Relaxed crystal structures

Sc2O3 (C2/m), relaxed in r2SCAN+rVV10:
{"group": "C2/m", "cell": {"a": 11.802, "b": 3.146, "c": 6.734, "beta": 107.32}, "sites": [["Sc", "4i", 0.1382, 0, 0.8218], ["Sc", "4i", 0.3536, 0, 0.6755], ["O", "4i", 0.2104, 0, 0.1461], ["O", "4i", 0.1576, 0, 0.5235], ["O", "4i", 0.4689, 0, 0.2015]]}

ScGaO3 (C2/m), relaxed in r2SCAN+rVV10:
{"group": "C2/m", "cell": {"a": 12.751, "b": 3.161, "c": 5.935, "beta": 102.33}, "sites": [["Ga", "4i", 0.0899, 0, 0.7899], ["Sc", "4i", 0.3443, 0, 0.6901], ["O", "4i", 0.1585, 0, 0.0939], ["O", "4i", 0.1719, 0, 0.5669], ["O", "4i", 0.4887, 0, 0.2541]]}

KSc3O5 (C2/m), relaxed in r2SCAN+rVV10:
{"group": "C2/m", "cell": {"a": 16.339, "b": 3.143, "c": 10.879, "beta": 119.28}, "sites": [["Sc", "2a", 0, 0, 0], ["Sc", "2c", 0, 0, 0.5], ["Sc", "4i", 0.4612, 0, 0.2166], ["Sc", "4i", 0.1583, 0, 0.4158], ["O", "4i", 0.5708, 0, 0.4517], ["O", "4i", 0.0488, 0, 0.2156], ["O", "4i", 0.5872, 0, 0.9943], ["O", "4i", 0.0944, 0, 0.7204], ["O", "4i", 0.275, 0, 0.6158], ["K", "4i", 0.2415, 0, 0.194]]}

KSc3O5 (C2/m), relaxed in r2SCAN+rVV10:
{"group": "C2/m", "cell": {"a": 16.017, "b": 3.171, "c": 10.401, "beta": 102.21}, "sites": [["Sc", "2a", 0, 0, 0], ["Sc", "2d", 0, 0.5, 0.5], ["Sc", "4i", 0.3289, 0, 0.9785], ["Sc", "4i", 0.9096, 0, 0.2555], ["O", "4i", 0.4526, 0, 0.1092], ["O", "4i", 0.7995, 0, 0.1004], ["O", "4i", 0.1237, 0, 0.1133], ["O", "4i", 0.0278, 0, 0.3814], ["O", "4i", 0.3824, 0, 0.358], ["K", "4i", 0.6467, 0, 0.3265]]}

KSc3O5 (Pnma), relaxed in r2SCAN+rVV10:
{"group": "Pnma", "cell": {"a": 16.344, "b": 3.157, "c": 9.49}, "sites": [["Sc", "4c", 0.9545, 0.25, 0.3799], ["Sc", "4c", 0.1703, 0.25, 0.8126], ["Sc", "4c", 0.1962, 0.25, 0.4742], ["O", "4c", 0.0685, 0.25, 0.4689], ["O", "4c", 0.0447, 0.25, 0.7597], ["O", "4c", 0.3252, 0.25, 0.4508], ["O", "4c", 0.2967, 0.25, 0.8384], ["O", "4c", 0.3225, 0.25, 0.1409], ["K", "4c", 0.1086, 0.25, 0.1576]]}

KSc3O5 (Pnma), relaxed in r2SCAN:
{"group": "Pnma", "cell": {"a": 16.406, "b": 3.166, "c": 9.545}, "sites": [["Sc", "4c", 0.9542, 0.25, 0.3807], ["Sc", "4c", 0.171, 0.25, 0.8105], ["Sc", "4c", 0.1958, 0.25, 0.4723], ["O", "4c", 0.0683, 0.25, 0.4684], ["O", "4c", 0.0458, 0.25, 0.7579], ["O", "4c", 0.3245, 0.25, 0.4478], ["O", "4c", 0.2971, 0.25, 0.8375], ["O", "4c", 0.3223, 0.25, 0.1389], ["K", "4c", 0.1093, 0.25, 0.1557]]}

Sc3GaO6 (P21/m), relaxed in r2SCAN+rVV10:
{"group": "P2_1/m", "cell": {"a": 11.939, "b": 3.152, "c": 6.423, "beta": 107.77}, "sites": [["Ga", "2e", 0.8741, 0.75, 0.8114], ["Sc", "2e", 0.1028, 0.75, 0.6901], ["O", "2e", 0.9363, 0.75, 0.1191], ["O", "2e", 0.9124, 0.75, 0.5442], ["O", "2e", 0.2159, 0.75, 0.224], ["Sc", "2e", 0.3845, 0.25, 0.8167], ["Sc", "2e", 0.6047, 0.25, 0.6855], ["O", "2e", 0.4623, 0.25, 0.1469], ["O", "2e", 0.4081, 0.25, 0.5182], ["O", "2e", 0.7191, 0.25, 0.194]]}

Sc2VO5 (Cmc21), relaxed in r2SCAN+rVV10:
{"group": "Cmc2_1", "cell": {"a": 3.877, "b": 10.198, "c": 9.894}, "sites": [["V", "4a", 0, 0.1796, 0.238], ["Sc", "4a", 0, 0.141, 0.5547], ["Sc", "4a", 0, 0.1438, 0.9217], ["O", "4a", 0, 0.7359, 0.2408], ["O", "4a", 0, 0.0525, 0.1174], ["O", "4a", 0, 0.0455, 0.3736], ["O", "4a", 0, 0.3016, 0.0776], ["O", "4a", 0, 0.2964, 0.4044]]}

Sc2VO5 (Cmc21), relaxed in r2SCAN+rVV10:
{"group": "Cmc2_1", "cell": {"a": 3.844, "b": 10.011, "c": 10.157}, "sites": [["Sc", "4a", 0, 0.1369, 0], ["Sc", "4a", 0, 0.1939, 0.3161], ["V", "4a", 0, 0.1353, 0.6273], ["O", "4a", 0, 0.029, 0.1843], ["O", "4a", 0, 0.0531, 0.4541], ["O", "4a", 0, 0.23, 0.8054], ["O", "4a", 0, 0.3005, 0.5], ["O", "4a", 0, 0.312, 0.1343]]}

KSc3O5 (P21/m), relaxed in r2SCAN+rVV10:
{"group": "P2_1/m", "cell": {"a": 7.336, "b": 3.153, "c": 10.871, "beta": 103.23}, "sites": [["Sc", "2e", 0.9295, 0.25, 0.8572], ["Sc", "2e", -0.0435, 0.75, 0.612], ["Sc", "2e", 0.3229, 0.75, 0.9502], ["O", "2e", 0.1739, 0.25, 0.0361], ["O", "2e", 0.0819, 0.75, 0.8115], ["O", "2e", 0.1318, 0.25, 0.5802], ["O", "2e", 0.2062, 0.75, 0.3252], ["O", "2e", 0.5449, 0.75, 0.11], ["K", "2e", 0.4542, 0.75, 0.6756]]}

NaSc3O5 (C2/m), relaxed in r2SCAN+rVV10:
{"group": "C2/m", "cell": {"a": 15.962, "b": 3.107, "c": 10.823, "beta": 121.68}, "sites": [["Sc", "2a", 0, 0, 0], ["Sc", "2c", 0, 0, 0.5], ["Sc", "4i", 0.443, 0, 0.1999], ["Sc", "4i", 0.1548, 0, 0.4108], ["O", "4i", 0.5675, 0, 0.4477], ["O", "4i", 0.0355, 0, 0.2106], ["O", "4i", 0.5979, 0, 1.0137], ["O", "4i", 0.1112, 0, 0.7309], ["O", "4i", 0.2763, 0, 0.6216], ["Na", "4i", 0.2435, 0, 0.2146]]}

RbSc3O5 (C2/m), relaxed in r2SCAN+rVV10:
{"group": "C2/m", "cell": {"a": 16.475, "b": 3.164, "c": 10.885, "beta": 118.01}, "sites": [["Sc", "2a", 0, 0, 0], ["Sc", "2c", 0, 0, 0.5], ["Sc", "4i", 0.4686, 0, 0.2232], ["Sc", "4i", 0.1598, 0, 0.4172], ["O", "4i", 0.5723, 0, 0.4532], ["O", "4i", 0.0542, 0, 0.2171], ["O", "4i", 0.5825, 0, 0.9857], ["O", "4i", 0.0873, 0, 0.7157], ["O", "4i", 0.274, 0, 0.6134], ["Rb", "4i", 0.2425, 0, 0.1842]]}

Ba3Sc4O9 (R-3), relaxed in r2SCAN+rVV10:
{"group": "R-3", "cell": {"a": 5.771, "c": 23.729}, "sites": [["Ba", "3a", 0, 0, 0], ["Ba", "6c", 0, 0, 0.4216], ["Sc", "6c", 0, 0, 0.1578], ["Sc", "6c", 0, 0, 0.2822], ["O", "9e", 0.5, 0, 0], ["O", "18f", 0.0106, 0.4833, 0.4437]]}

KSc3O5 (Pnma), relaxed in r2SCAN+rVV10:
{"group": "Pnma", "cell": {"a": 13.028, "b": 3.155, "c": 11.907}, "sites": [["Sc", "4c", 0.0356, 0.25, 0.615], ["Sc", "4c", 0.3003, 0.25, 0.9532], ["Sc", "4c", 0.3442, 0.25, 0.2983], ["O", "4c", 0.074, 0.25, 0.431], ["O", "4c", 0.0453, 0.25, 0.7835], ["O", "4c", 0.3622, 0.25, 0.1181], ["O", "4c", 0.2981, 0.25, 0.469], ["O", "4c", 0.2612, 0.25, 0.789], ["K", "4c", 0.1199, 0.25, 0.1503]]}

KSc3O5 (Cmcm), relaxed in r2SCAN+rVV10:
{"group": "Cmcm", "cell": {"a": 3.117, "b": 10.481, "c": 13.774}, "sites": [["K", "4c", 0, 0.5125, 0.25], ["Sc", "4a", 0, 0, 0], ["Sc", "8f", 0, 0.263, 0.115], ["O", "4c", 0, 0.2095, 0.25], ["O", "8f", 0, 0.3691, 0.55], ["O", "8f", 0, 0.1123, 0.6211]]}
